Relaxed structures from a DFT study of Li on Si's site in SiC (P63mc)

They can include metastable forms and reference structures, such as a clean host or a free molecule. Learned potentials proposed many of the starting structures, and made any amorphous part.

A periodic cell (C48LiSi47, charge -3), relaxed in r2SCAN:
96
Lattice="0 0 10.0772 9.2335 5.3309 0 0 10.6619 0" pbc="T T T"
Si 3.078 5.331 0.001
Si 6.156 10.661 0
C 1.538 2.667 1.885
C 4.615 2.664 1.886
C 0 5.332 1.887
C 3.078 5.331 1.894
C 6.154 5.329 1.885
C 1.541 7.997 1.884
C 4.618 7.996 1.886
C 7.696 7.999 1.884
C 3.077 10.66 1.885
C 6.155 10.661 1.893
C 7.692 13.328 1.885
C 9.232 5.332 2.028
Si 3.068 1.771 2.51
Si 1.536 4.435 2.511
Si 4.622 4.444 2.511
Si 7.725 4.462 2.505
Si 3.071 7.112 2.51
Si 6.163 7.103 2.509
Si 9.232 7.07 2.506
Si 1.504 9.791 2.505
Si 4.608 9.776 2.51
Si 7.695 9.766 2.511
Si 6.159 12.442 2.511
Si 9.232 12.449 2.509
C 3.072 1.774 4.413
C 4.611 4.438 4.409
C 7.674 4.431 4.423
C 1.539 4.45 4.41
C 0 7.114 4.412
C 3.085 7.106 4.409
C 6.16 7.105 4.412
C 9.232 7.13 4.423
C 1.556 9.762 4.423
C 4.622 9.769 4.409
C 7.696 9.781 4.41
C 6.148 12.436 4.41
Si 1.529 2.671 5.044
Si 4.61 2.662 5.041
Si 0.001 5.34 5.041
Si 3.079 5.332 5.04
Si 6.156 5.322 5.044
Si 9.232 5.331 5.026
Si 1.548 8.002 5.044
Si 4.624 7.993 5.041
Si 7.703 8.002 5.044
Si 3.077 10.651 5.043
Si 6.156 10.662 5.04
Si 7.686 13.333 5.044
C -0.001 0 6.914
C 1.536 2.673 6.918
C 4.611 2.662 6.93
C 0.001 5.339 6.929
C 3.078 5.33 6.927
C 6.149 5.326 6.917
C 1.547 7.993 6.917
C 4.622 7.993 6.929
C 7.695 8.005 6.917
C 3.083 10.656 6.917
C 6.156 10.663 6.927
C 7.688 13.325 6.917
Si 1.539 0.889 7.595
Si 0 3.552 7.561
Si 3.07 3.55 7.574
Si 6.16 3.556 7.561
Si 1.542 6.228 7.574
Si 4.624 6.215 7.574
Si 7.696 6.22 7.595
Si 0.001 8.885 7.595
Si 3.076 8.886 7.562
Si 6.164 8.882 7.573
Si 4.61 11.545 7.574
Si 7.695 11.56 7.574
C 1.672 0.967 9.392
C 7.563 6.299 9.393
C 0.004 8.733 9.392
C 0 3.556 9.452
C 3.089 3.575 9.464
C 6.158 3.555 9.452
C 1.555 6.197 9.464
C 4.594 6.218 9.464
C 3.079 8.885 9.452
C 6.144 8.908 9.463
C 4.643 11.549 9.463
C 7.683 11.532 9.464
Si 1.544 2.63 10.055
Si 4.619 2.667 10.067
Si 0 5.329 10.067
Si 6.186 5.354 10.055
Si 1.506 8.008 10.054
Si 4.613 7.998 10.066
Si 7.689 7.963 10.054
Li 0.009 10.664 10.064
Si 3.05 10.686 10.055
Si 7.73 13.342 10.055

A periodic cell (C48LiSi47, charge -1, atomic moments summing to 1.1 μB), relaxed in r2SCAN:
96
Lattice="0 0 10.0772 9.2335 5.3309 0 0 10.6619 0" pbc="T T T"
Si 3.083 5.337 0.001
Si 6.144 5.325 0.009
Si 1.552 8.003 0.003
Si 7.707 8.006 0.004
Si 6.162 10.663 0.001
Si 7.685 13.319 0.008
C 1.538 2.665 1.883
C 4.614 2.664 1.887
C 3.076 5.332 1.889
C 6.149 5.326 1.896
C 1.541 7.995 1.89
C 4.617 7.995 1.886
C 7.694 7.998 1.891
C 3.076 10.661 1.881
C 6.155 10.659 1.889
C 9.232 10.662 1.886
C 7.687 13.322 1.895
C 9.213 5.319 2.054
Si -0.001 1.77 2.51
Si 3.07 1.772 2.512
Si 1.536 4.438 2.511
Si 4.61 4.439 2.518
Si 7.688 4.438 2.527
Si 3.076 7.107 2.518
Si 6.154 7.105 2.518
Si 1.532 9.776 2.51
Si 4.61 9.774 2.511
Si 7.692 9.773 2.517
Si 6.149 12.434 2.518
Si 9.231 12.439 2.517
C -0.001 1.785 4.422
C 3.073 1.775 4.41
C 1.536 4.446 4.406
C 4.61 4.439 4.413
C 7.679 4.433 4.434
C 3.079 7.107 4.412
C 6.156 7.105 4.415
C 1.545 9.769 4.422
C 4.618 9.77 4.405
C 7.694 9.776 4.411
C 6.149 12.435 4.413
C 9.23 12.441 4.414
Si 1.537 2.67 5.038
Si 4.61 2.662 5.041
Si 0 5.333 5.038
Si 3.075 5.33 5.037
Si 6.15 5.325 5.043
Si 9.232 5.33 5.038
Si 1.541 7.998 5.038
Si 4.619 7.996 5.038
Si 7.698 7.998 5.038
Si 3.081 10.658 5.038
Si 6.153 10.659 5.036
Si 7.686 13.325 5.043
C 0.009 0.006 6.936
C 1.538 2.676 6.912
C 4.612 2.664 6.928
C 0 5.334 6.925
C 3.078 5.333 6.922
C 6.147 5.327 6.924
C 1.544 7.995 6.92
C 4.619 7.995 6.925
C 7.695 8.003 6.921
C 3.087 10.657 6.912
C 6.157 10.661 6.922
C 7.687 13.323 6.925
Si 1.564 0.902 7.591
Si 0.006 3.552 7.556
Si 3.074 3.555 7.565
Si 6.153 3.553 7.559
Si 1.541 6.222 7.559
Si 4.615 6.221 7.562
Si 7.694 6.219 7.553
Si 0 8.886 7.554
Si 3.079 8.891 7.555
Si 6.158 8.886 7.559
Si 4.616 11.547 7.565
Si 7.695 11.549 7.561
C 1.678 0.97 9.39
C 7.524 6.309 9.395
C 3.084 8.894 9.449
C 9.225 14.025 9.395
C 0.01 3.555 9.45
C 3.09 3.584 9.457
C 6.154 3.553 9.454
C 1.547 6.216 9.452
C 4.604 6.23 9.456
C 6.155 8.895 9.452
C 4.647 11.546 9.456
C 7.696 11.534 9.455
Li 0.083 0.048 10.037
Si 1.559 2.639 10.055
Si 4.612 2.663 10.071
Si 0.005 5.328 10.073
Si 4.616 8.004 10.072
Si 3.064 10.693 10.054

A periodic cell (C48LiSi47, charge +1, atomic moments summing to 1.1 μB), relaxed in r2SCAN:
96
Lattice="0 0 10.0772 9.2335 5.3309 0 0 10.6619 0" pbc="T T T"
Si 1.54 2.705 0.014
Si 4.608 2.663 0.001
Si 3.082 5.336 0.007
Si 6.135 5.305 0.016
Si 1.573 7.99 0.015
Si 4.627 7.989 0.001
Si 7.711 8.027 0.018
Li 0.062 10.647 0
Si 3.105 10.634 0.016
Si 6.157 10.659 0.008
Si 9.232 10.672 0.001
Si 7.663 13.312 0.012
C 1.537 2.675 1.891
C 4.609 2.663 1.885
C 3.076 5.332 1.888
C 6.146 5.326 1.893
C 1.546 7.993 1.891
C 4.622 7.993 1.885
C 7.694 8.008 1.894
C 3.084 10.657 1.891
C 6.153 10.662 1.888
C 9.232 10.67 1.885
C 7.685 13.324 1.891
C 9.225 5.335 2.111
Si 3.072 1.776 2.519
Si 4.605 4.436 2.523
Si 7.662 4.426 2.532
Si 1.535 4.454 2.523
Si 3.086 7.104 2.523
Si 6.156 7.106 2.52
Si 9.23 7.141 2.532
Si 1.564 9.757 2.525
Si 4.623 9.767 2.523
Si 7.693 9.786 2.524
Si 6.143 12.436 2.522
Si 9.23 12.443 2.519
C 3.074 1.777 4.41
C 4.609 4.439 4.412
C 7.685 4.438 4.432
C 1.536 4.451 4.411
C 3.083 7.105 4.411
C 6.156 7.107 4.411
C 9.232 7.118 4.433
C 1.543 9.77 4.427
C 4.621 9.769 4.411
C 7.693 9.781 4.413
C 6.146 12.436 4.41
C 9.231 12.442 4.41
Si -0.001 0 5.032
Si 1.544 2.678 5.032
Si 4.612 2.664 5.038
Si 3.076 5.332 5.039
Si 6.143 5.33 5.033
Si 1.544 7.988 5.031
Si 4.619 7.995 5.038
Si 7.688 8.007 5.034
Si 3.088 10.662 5.029
Si 6.154 10.663 5.039
Si 9.232 10.667 5.039
Si 7.685 13.317 5.032
C 1.538 2.679 6.912
C 4.613 2.664 6.926
C 3.078 5.332 6.925
C 6.148 5.326 6.917
C 1.547 7.993 6.914
C 4.618 7.995 6.926
C 7.695 8.004 6.917
C 0.002 10.661 6.948
C 3.086 10.656 6.912
C 6.155 10.66 6.925
C 9.232 10.666 6.926
C 7.683 13.321 6.913
Si 1.558 0.904 7.52
Si 0.001 3.559 7.549
Si 6.152 3.551 7.549
Si 7.681 6.226 7.53
Si 3.081 8.883 7.549
Si 4.619 11.549 7.549
Si 9.229 14.193 7.526
Si 3.079 3.559 7.551
Si 1.54 6.22 7.55
Si 4.615 6.219 7.552
Si 6.155 8.885 7.551
Si 7.691 11.548 7.551
C 1.737 1.008 9.371
C 0.004 3.566 9.449
C 3.083 3.57 9.448
C 1.542 6.218 9.446
C 4.609 6.221 9.449
C 7.518 6.322 9.387
C 3.091 8.878 9.449
C 6.155 8.889 9.448
C 4.62 11.549 9.446
C 7.686 11.536 9.449
C 9.228 13.996 9.375
C 6.146 14.208 9.448

A periodic cell (C48LiSi47, charge -2, atomic moments summing to 0.6 μB), relaxed in r2SCAN:
96
Lattice="0 0 10.0772 9.2335 5.3309 0 0 10.6619 0" pbc="T T T"
Si 3.081 5.338 0.004
Li 0.053 10.681 0.017
Si 6.162 10.659 0.004
C 1.539 2.668 1.887
C 4.614 2.664 1.886
C 0.001 5.334 1.887
C 3.077 5.335 1.893
C 6.154 5.327 1.889
C 1.541 8.002 1.889
C 4.62 7.996 1.887
C 7.7 7.996 1.89
C 3.079 10.662 1.887
C 6.157 10.659 1.893
C 7.691 13.328 1.888
C 9.23 5.331 2.028
Si 0.004 1.741 2.514
Si 3.068 1.772 2.513
Si 1.537 4.436 2.513
Si 4.618 4.442 2.514
Si 7.724 4.46 2.513
Si 3.074 7.114 2.515
Si 6.162 7.103 2.513
Si 1.508 9.797 2.513
Si 4.609 9.775 2.513
Si 7.697 9.769 2.515
Si 6.155 12.441 2.514
Si 9.232 12.448 2.512
C -0.001 1.8 4.426
C 3.072 1.774 4.414
C 1.537 4.45 4.409
C 4.609 4.438 4.41
C 7.674 4.431 4.425
C 3.083 7.106 4.411
C 6.159 7.105 4.412
C 1.557 9.763 4.425
C 4.622 9.769 4.41
C 7.695 9.779 4.411
C 6.147 12.435 4.409
C 9.232 12.444 4.412
Si 0.001 0.001 5.018
Si 1.532 2.671 5.042
Si 4.609 2.661 5.04
Si 0.001 5.338 5.039
Si 3.076 5.331 5.038
Si 6.153 5.321 5.038
Si 1.546 8.002 5.04
Si 4.622 7.994 5.039
Si 7.702 8 5.04
Si 3.078 10.654 5.042
Si 6.155 10.661 5.038
Si 7.684 13.331 5.038
C 0.004 0.002 6.915
C 1.537 2.674 6.916
C 4.609 2.661 6.929
C -0.001 5.335 6.928
C 3.076 5.331 6.926
C 6.145 5.324 6.914
C 1.543 7.994 6.918
C 4.619 7.994 6.928
C 7.694 8.002 6.918
C 3.083 10.656 6.916
C 6.155 10.66 6.926
C 7.683 13.322 6.914
Si 1.548 0.895 7.591
Si 0.003 3.55 7.559
Si 3.069 3.552 7.571
Si 6.154 3.552 7.555
Si 1.539 6.228 7.566
Si 4.62 6.216 7.565
Si 7.692 6.213 7.56
Si 3.075 8.889 7.559
Si 6.162 8.881 7.565
Si 4.61 11.544 7.57
Si 7.693 11.554 7.566
Si 9.225 14.215 7.563
C 1.672 0.967 9.391
C 7.546 6.291 9.38
C 9.219 14.053 9.38
C 6.149 14.211 9.449
C 0.008 3.558 9.452
C 3.086 3.582 9.462
C 1.548 6.22 9.458
C 4.601 6.223 9.458
C 3.085 8.889 9.452
C 6.159 8.891 9.457
C 4.643 11.542 9.461
C 7.688 11.533 9.459
Si 1.552 2.634 10.062
Si 4.612 2.662 10.071
Si 0.003 5.332 10.072
Si 6.164 5.33 10.073
Si 1.528 8.022 10.073
Si 4.618 7.999 10.072
Si 7.714 7.978 10.075
Si 3.056 10.688 10.062
Si 7.702 13.331 10.07

A periodic cell (C48LiSi47, atomic moments summing to 1.7 μB), relaxed in r2SCAN:
96
Lattice="0 0 10.0772 9.2335 5.3309 0 0 10.6619 0" pbc="T T T"
Si 1.54 2.687 0.01
Si 4.616 2.666 -0.001
Si 3.079 5.334 0.003
Si 6.141 5.324 0.007
Si 1.556 7.991 0.009
Si 7.698 8.014 0.009
Si 3.097 10.651 0.01
Si 6.159 10.661 0.003
Si 7.681 13.317 0.007
C 1.539 2.669 1.892
C 4.616 2.665 1.886
C 0.001 5.334 1.886
C 3.077 5.332 1.888
C 6.151 5.33 1.892
C 1.543 7.996 1.892
C 4.619 7.996 1.886
C 7.695 8 1.892
C 3.082 10.66 1.892
C 6.157 10.661 1.887
C 7.691 13.325 1.891
C 9.232 5.33 2.065
Si 3.077 1.776 2.519
Si 1.538 4.447 2.52
Si 4.611 4.44 2.519
Si 7.683 4.436 2.522
Si -0.001 7.109 2.519
Si 3.081 7.107 2.52
Si 6.155 7.107 2.52
Si 9.232 7.117 2.522
Si 1.546 9.769 2.522
Si 4.62 9.772 2.52
Si 7.695 9.777 2.52
Si 6.151 12.436 2.519
C 3.075 1.776 4.413
C 1.537 4.447 4.412
C 4.612 4.441 4.411
C 7.685 4.438 4.428
C 0 7.111 4.413
C 3.081 7.107 4.412
C 6.157 7.107 4.414
C 9.232 7.116 4.428
C 1.545 9.77 4.428
C 4.62 9.771 4.411
C 7.695 9.777 4.411
C 6.152 12.437 4.411
Si 1.539 2.671 5.035
Si 4.615 2.665 5.036
Si 0 5.334 5.038
Si 3.078 5.332 5.036
Si 6.15 5.329 5.038
Si 9.232 5.33 5.037
Si 1.544 7.994 5.037
Si 4.619 7.996 5.038
Si 7.694 8.002 5.037
Si 3.083 10.659 5.035
Si 6.157 10.662 5.036
Si 7.69 13.324 5.037
C 1.539 2.675 6.918
C 4.614 2.664 6.924
C 0 5.334 6.926
C 3.077 5.33 6.922
C 6.146 5.326 6.92
C 9.232 5.331 6.945
C 1.547 7.993 6.92
C 4.619 7.995 6.926
C 7.695 8.005 6.92
C 3.086 10.658 6.918
C 6.155 10.662 6.921
C 7.687 13.323 6.92
Si 1.551 0.896 7.541
Si 7.681 6.227 7.547
Si 0 8.871 7.546
Si 0.001 3.556 7.553
Si 3.079 3.556 7.556
Si 6.154 3.553 7.553
Si 1.542 6.219 7.556
Si 4.614 6.219 7.557
Si 3.081 8.885 7.553
Si 6.156 8.888 7.556
Si 7.693 11.549 7.556
Si 4.62 11.55 7.556
C 1.716 0.991 9.386
C 0.001 3.558 9.45
C 6.155 3.554 9.45
C 1.544 6.21 9.45
C 7.524 6.32 9.389
C 0.002 8.687 9.388
C 3.082 8.883 9.45
C 6.149 8.896 9.45
C 3.086 3.565 9.451
C 4.599 6.223 9.452
C 7.69 11.533 9.451
C 4.629 11.552 9.451
Li 0.002 10.658 10.027
Si 0 5.332 10.076
Si 4.619 7.996 10.075

A periodic cell (C48LiSi47, charge -3), relaxed in r2SCAN:
96
Lattice="0 0 10.0772 9.2335 5.3309 0 0 10.6619 0" pbc="T T T"
Si 1.544 2.667 0.047
Si 4.617 2.673 0.011
Si -0.001 5.317 0.009
Si 3.085 5.326 0.011
Si 6.169 5.338 0.009
Si 1.531 7.992 0.011
Si 4.618 8.004 0.011
Si 7.69 7.999 0.047
Si 0.001 10.655 0.047
Si 3.065 10.668 0.009
Si 6.148 10.657 0.011
Si 7.702 13.324 0.011
C 1.652 2.73 1.846
C 7.581 8.063 1.846
C 0 10.528 1.845
C 3.088 5.349 1.895
C 6.16 5.334 1.891
C 1.548 7.973 1.895
C 4.594 7.998 1.895
C 3.072 10.662 1.89
C 6.14 10.681 1.896
C 9.231 10.656 1.89
C 4.638 13.328 1.895
C 7.684 13.307 1.895
Si 3.045 1.802 2.501
Si 1.544 4.401 2.501
Si 4.62 4.445 2.508
Si 3.076 7.107 2.512
Si 6.185 7.134 2.5
Li 9.222 7.11 2.527
Si 7.684 9.734 2.499
Si 1.5 9.784 2.5
Si 4.607 9.777 2.509
Si 6.153 12.438 2.512
Si 9.231 12.43 2.509
Si 7.731 15.117 2.5
C 3.077 1.779 4.411
C 1.541 4.441 4.411
C 4.617 4.443 4.411
C -0.001 7.106 4.412
C 3.078 7.108 4.412
C 6.154 7.111 4.41
C 1.536 9.77 4.41
C 4.615 9.774 4.412
C 7.691 9.773 4.41
C 6.155 12.439 4.412
C 7.696 15.102 4.41
C -0.001 1.776 4.556
Si 0 0.041 5.023
Si 1.503 2.645 5.025
Si 4.61 2.662 5.027
Si 0 5.319 5.023
Si 3.072 5.327 5.027
Si 6.165 5.337 5.022
Si 1.539 8.002 5.027
Si 4.623 7.994 5.027
Si 7.731 7.976 5.024
Si 3.068 10.667 5.023
Si 6.161 10.659 5.027
Si 7.695 13.334 5.027
C 1.558 2.676 6.939
C 4.622 2.668 6.919
C 0 5.326 6.921
C 3.083 5.334 6.919
C 6.16 5.333 6.92
C 1.54 7.989 6.919
C 4.612 7.998 6.92
C 7.676 8.008 6.939
C 0.001 10.638 6.938
C 3.074 10.663 6.921
C 6.15 10.666 6.919
C 7.694 13.321 6.919
Si 1.53 0.894 7.566
Si 0.001 3.543 7.566
Si 3.085 3.557 7.563
Si 6.161 3.556 7.556
Si 1.54 6.213 7.556
Si 4.622 6.222 7.556
Si 7.706 6.225 7.565
Si 0.001 8.877 7.562
Si 3.074 8.886 7.556
Si 6.151 8.889 7.562
Si 7.695 11.545 7.556
Si 4.612 11.553 7.556
C 3.095 3.563 9.436
C 0.002 8.866 9.435
C 6.141 8.895 9.435
C 1.538 0.889 9.454
C 0.001 3.552 9.454
C 1.543 6.213 9.451
C 4.622 6.225 9.451
C 7.699 6.221 9.454
C 3.073 8.885 9.451
C 7.692 11.545 9.451
C 4.614 11.556 9.451
C 6.163 14.217 9.451

A periodic cell (C48LiSi47, charge -1, atomic moments summing to 1.1 μB), relaxed in r2SCAN:
96
Lattice="0 0 10.0772 9.2335 5.3309 0 0 10.6619 0" pbc="T T T"
Si 1.56 2.677 0.026
Si 4.618 2.673 0.002
Si 0.004 5.324 0.002
Si 3.086 5.327 0.002
Si 6.159 5.333 0.002
Si 1.542 7.991 0.003
Si 4.614 8.001 0.004
Si 3.075 10.668 0.002
Si 6.153 10.667 0.002
Si 7.697 13.322 0.004
C 1.644 2.726 1.829
C 7.522 8.088 1.827
C 9.226 15.798 1.827
C 0.007 5.328 1.887
C 6.154 5.33 1.89
C 3.087 5.351 1.888
C 1.544 7.988 1.889
C 4.601 8.007 1.89
C 3.079 10.669 1.887
C 6.15 10.671 1.888
C 4.638 13.324 1.888
C 7.697 13.309 1.89
Li 0.051 1.81 2.531
Si 3.054 1.806 2.496
Si 1.552 4.407 2.495
Si 4.612 4.439 2.514
Si 0.004 7.099 2.518
Si 3.08 7.109 2.52
Si 6.141 7.102 2.531
Si 1.551 9.777 2.529
Si 4.611 9.781 2.517
Si 7.703 9.782 2.529
Si 6.158 12.44 2.52
Si 7.682 15.094 2.531
C 3.074 1.778 4.404
C 1.538 4.438 4.403
C 4.614 4.441 4.412
C 3.073 7.108 4.413
C 6.144 7.107 4.422
C 1.534 9.771 4.42
C 4.612 9.773 4.414
C 7.69 9.77 4.42
C 6.153 12.435 4.413
C 9.231 12.435 4.414
C 7.688 15.095 4.421
C 9.207 7.093 4.567
Si 1.518 2.652 5.017
Si 4.609 2.661 5.029
Si 0.005 5.321 5.032
Si 3.07 5.326 5.029
Si 6.153 5.33 5.039
Si 9.224 5.342 5.041
Si 1.536 7.997 5.037
Si 4.61 7.997 5.038
Si 7.699 7.983 5.04
Si 3.072 10.67 5.032
Si 6.154 10.659 5.037
Si 7.692 13.322 5.038
C 1.548 2.67 6.928
C 0 5.329 6.923
C 3.081 5.333 6.917
C 6.157 5.332 6.928
C 1.538 7.991 6.926
C 4.612 7.999 6.927
C 7.679 8.006 6.944
C 0.001 10.644 6.944
C 3.077 10.662 6.923
C 6.152 10.663 6.926
C 4.622 13.328 6.917
C 7.696 13.323 6.927
Si 1.538 0.893 7.557
Si 0.004 3.549 7.556
Si 3.087 3.558 7.551
Si 1.542 6.214 7.555
Si 4.617 6.221 7.556
Si 7.7 6.223 7.558
Si 0.002 8.878 7.562
Si 3.074 8.887 7.557
Si 6.15 8.889 7.562
Si 7.696 11.546 7.556
Si 4.615 11.555 7.555
Si 6.159 14.216 7.557
C 1.546 0.896 9.448
C 0.012 3.555 9.447
C 3.099 3.565 9.425
C 4.617 11.556 9.45
C 1.545 6.215 9.45
C 4.623 6.226 9.451
C 7.698 6.22 9.453
C 0.004 8.87 9.451
C 3.076 8.889 9.451
C 6.146 8.895 9.451
C 7.698 11.546 9.451
C 6.165 14.217 9.452
Si 0.009 0.008 10.066
Si 7.706 8 10.066

A periodic cell (C48LiSi47, charge +1, atomic moments summing to 1.1 μB), relaxed in r2SCAN:
96
Lattice="0 0 10.0772 9.2335 5.3309 0 0 10.6619 0" pbc="T T T"
C 1.736 2.773 1.8
C 7.504 8.095 1.803
C 9.23 15.792 1.813
C 3.083 5.336 1.885
C 6.145 5.324 1.889
C 1.539 7.99 1.886
C 4.597 7.998 1.884
C 3.085 10.657 1.888
C 6.149 10.665 1.884
C 9.232 10.67 1.889
C 4.634 13.325 1.885
C 7.691 13.313 1.886
Li 0.021 1.846 2.543
Si 4.611 4.436 2.523
Si 7.665 4.432 2.533
Si 1.532 4.474 2.532
Si 3.075 7.109 2.528
Si 6.126 7.09 2.527
Si 1.566 9.769 2.535
Si 4.62 9.768 2.523
Si 7.699 9.8 2.53
Si 3.11 12.421 2.528
Si 6.16 12.437 2.527
Si 9.231 12.446 2.523
C 1.54 4.448 4.415
C 4.616 4.441 4.414
C -0.001 7.105 4.415
C 3.076 7.106 4.415
C 6.143 7.103 4.413
C 1.544 9.766 4.418
C 4.616 9.772 4.414
C 7.692 9.779 4.414
C 3.087 12.435 4.413
C 6.155 12.436 4.414
C 7.686 15.095 4.417
C 9.231 7.098 4.639
Si 1.572 2.681 5.039
Si 3.083 5.333 5.042
Si 6.152 5.328 5.045
Si 1.539 7.988 5.043
Si 4.609 7.998 5.042
Si 7.659 8.011 5.038
Si 3.081 10.659 5.045
Si 6.151 10.664 5.041
Si 9.232 10.663 5.046
Si 4.624 13.328 5.041
Si 7.694 13.317 5.043
Si 9.232 15.952 5.047
C 1.546 2.668 6.933
C 0 5.33 6.928
C 3.08 5.334 6.925
C 6.154 5.329 6.927
C 1.541 7.989 6.927
C 4.609 7.995 6.925
C 7.685 7.999 6.932
C -0.001 10.646 6.938
C 3.078 10.661 6.926
C 6.152 10.665 6.925
C 4.623 13.326 6.925
C 7.692 13.32 6.927
Si 3.092 3.56 7.549
Si 7.693 6.216 7.546
Si 6.141 8.892 7.549
Si 9.232 8.885 7.546
Si 1.54 11.546 7.546
Si 1.54 6.215 7.56
Si 4.618 6.221 7.559
Si 0 8.868 7.554
Si 3.075 8.885 7.559
Si 7.694 11.546 7.56
Si 4.616 11.551 7.559
Si 6.16 14.215 7.559
C 0 3.556 9.442
C 3.094 3.562 9.44
C 7.691 6.218 9.441
C 0 8.871 9.447
C 6.141 8.893 9.439
C 1.542 11.55 9.441
C 1.54 6.219 9.455
C 4.619 6.22 9.454
C 3.075 8.886 9.453
C 7.695 11.548 9.455
C 4.617 11.552 9.454
C 6.159 14.215 9.454
Si 1.542 2.667 10.031
Si 9.232 5.337 10.038
Si 7.69 7.996 10.035
Si 0 5.331 10.074
Si 3.079 5.333 10.073
Si 6.154 5.328 10.075
Si 1.54 7.996 10.076
Si 4.611 7.996 10.073
Si 3.078 10.662 10.074
Si 6.154 10.664 10.073
Si 4.621 13.326 10.075
Si 7.693 13.323 10.076

A periodic cell (C48LiSi47, charge -2, atomic moments summing to 0.6 μB), relaxed in r2SCAN:
96
Lattice="0 0 10.0772 9.2335 5.3309 0 0 10.6619 0" pbc="T T T"
Si 1.548 2.671 0.041
Si 4.616 2.671 0.008
Si 0.002 5.319 0.006
Si 3.083 5.327 0.008
Si 6.161 5.333 0.002
Si 9.232 5.331 0.009
Si 1.535 7.996 0.005
Si 4.616 8.001 0.006
Si 7.696 7.993 0.005
Si 3.068 10.669 0.006
Si 6.153 10.658 0.006
Si 7.699 13.324 0.007
C 1.646 2.729 1.846
C 7.548 8.057 1.823
C 9.211 15.84 1.824
C 0.004 5.328 1.89
C 6.148 5.325 1.888
C 3.083 5.353 1.893
C 1.539 7.994 1.893
C 4.597 8 1.892
C 3.076 10.666 1.889
C 6.152 10.663 1.893
C 4.636 13.319 1.893
C 7.686 13.306 1.892
Si 3.049 1.804 2.506
Si 1.549 4.406 2.506
Si 4.61 4.438 2.513
Si 3.076 7.111 2.519
Si 6.159 7.106 2.516
Si 7.707 9.748 2.519
Si 1.519 9.797 2.517
Si 4.61 9.775 2.515
Si 6.156 12.434 2.518
Si 9.232 12.433 2.515
Si 7.699 15.105 2.513
Li 0.043 1.794 2.557
C 3.078 1.78 4.412
C 1.542 4.442 4.412
C 4.615 4.441 4.411
C 0 7.107 4.413
C 3.076 7.11 4.413
C 6.152 7.108 4.414
C 1.535 9.776 4.414
C 4.615 9.774 4.414
C 7.694 9.77 4.415
C 6.157 12.437 4.413
C 7.693 15.101 4.413
C 9.231 7.109 4.551
Si 1.507 2.648 5.029
Si 4.611 2.661 5.031
Si 0.005 5.322 5.029
Si 3.072 5.328 5.031
Si 6.16 5.332 5.028
Si 9.23 5.37 5.031
Si 1.539 8.004 5.031
Si 4.62 7.995 5.032
Si 7.726 7.975 5.033
Si 3.071 10.67 5.029
Si 6.161 10.658 5.032
Si 7.695 13.331 5.032
C 1.559 2.677 6.939
C 0.001 5.329 6.923
C 3.082 5.335 6.921
C 6.155 5.33 6.921
C 1.54 7.992 6.921
C 4.612 7.998 6.922
C 7.677 8.007 6.94
C 0.001 10.641 6.939
C 3.077 10.664 6.923
C 6.153 10.664 6.922
C 4.623 13.328 6.92
C 7.694 13.322 6.921
Si 1.534 0.896 7.56
Si 0.005 3.545 7.559
Si 3.087 3.558 7.562
Si 1.541 6.216 7.556
Si 4.619 6.221 7.556
Si 7.701 6.222 7.553
Si 0.001 8.878 7.558
Si 3.075 8.888 7.556
Si 6.151 8.888 7.559
Si 7.696 11.546 7.556
Si 4.615 11.553 7.556
Si 6.159 14.216 7.556
C 3.095 3.564 9.436
C 7.694 6.217 9.442
C 0.001 8.867 9.437
C 6.142 8.893 9.439
C 1.54 0.892 9.45
C 0.005 3.552 9.45
C 1.543 6.217 9.453
C 4.62 6.224 9.451
C 3.075 8.887 9.452
C 7.695 11.546 9.451
C 4.617 11.553 9.453
C 6.162 14.215 9.451

A periodic cell (C48LiSi47, atomic moments summing to 1.7 μB), relaxed in r2SCAN:
96
Lattice="0 0 10.0772 9.2335 5.3309 0 0 10.6619 0" pbc="T T T"
Si 4.62 2.667 -0.001
Si -0.001 5.33 0
Si 3.081 5.334 -0.001
Si 6.156 5.331 0
Si 4.61 7.999 0
Si 3.077 10.661 -0.001
Si 7.694 13.32 0
C 1.706 2.762 1.821
C 7.533 8.088 1.825
C -0.001 10.476 1.825
C 3.086 5.34 1.886
C 6.154 5.33 1.889
C 1.54 7.984 1.886
C 4.598 8 1.887
C 3.079 10.66 1.887
C 6.145 10.67 1.886
C 9.232 10.663 1.887
C 4.628 13.33 1.886
C 7.689 13.309 1.887
Li 0 1.777 2.509
Si 4.616 4.443 2.52
Si 1.538 4.461 2.527
Si 3.077 7.111 2.521
Si 6.142 7.102 2.524
Si 1.55 9.768 2.526
Si 4.614 9.771 2.518
Si 7.695 9.786 2.525
Si 3.093 12.429 2.527
Si 6.157 12.436 2.521
Si 9.23 12.437 2.518
Si 7.683 15.095 2.525
C 1.54 4.447 4.415
C 4.617 4.443 4.414
C 3.076 7.108 4.412
C 6.15 7.107 4.415
C 1.542 9.769 4.415
C 4.616 9.772 4.413
C 7.692 9.778 4.415
C 3.082 12.438 4.415
C 6.154 12.438 4.412
C 9.232 12.438 4.413
C 7.691 15.099 4.415
C 0 1.777 4.596
Si 1.551 2.672 5.038
Si 4.62 2.666 5.038
Si 0 5.331 5.04
Si 3.08 5.333 5.038
Si 6.156 5.331 5.04
Si 1.539 7.994 5.037
Si 4.614 7.996 5.037
Si 7.684 8.002 5.036
Si 0 10.649 5.037
Si 3.079 10.661 5.04
Si 6.154 10.663 5.037
Si 7.693 13.324 5.038
C 1.546 2.669 6.938
C 4.62 2.667 6.924
C -0.001 5.33 6.926
C 3.081 5.333 6.924
C 6.157 5.331 6.927
C 1.539 7.992 6.923
C 4.612 7.998 6.924
C 7.687 8.001 6.937
C 0.001 10.652 6.937
C 3.077 10.662 6.926
C 6.152 10.663 6.923
C 7.694 13.322 6.924
Si 0 3.554 7.556
Si 3.087 3.559 7.554
Si 1.54 6.217 7.556
Si 4.619 6.222 7.557
Si 7.696 6.219 7.557
Si 0 8.875 7.555
Si 3.075 8.885 7.557
Si 6.148 8.889 7.554
Si 1.54 11.549 7.557
Si 7.693 11.547 7.557
Si 4.616 11.553 7.556
Si 6.159 14.215 7.557
C 3.092 3.562 9.444
C -0.001 8.869 9.443
C 6.142 8.892 9.443
C 0 3.555 9.451
C 1.541 6.215 9.451
C 4.62 6.223 9.452
C 7.695 6.219 9.452
C 3.073 8.886 9.451
C 1.54 11.55 9.451
C 7.693 11.545 9.451
C 4.614 11.553 9.451
C 6.16 14.216 9.452
Si 1.539 2.666 10.057
Si 1.538 7.992 10.076
Si 7.691 7.997 10.063
Si 0 10.659 10.063
Si 6.151 10.663 10.076
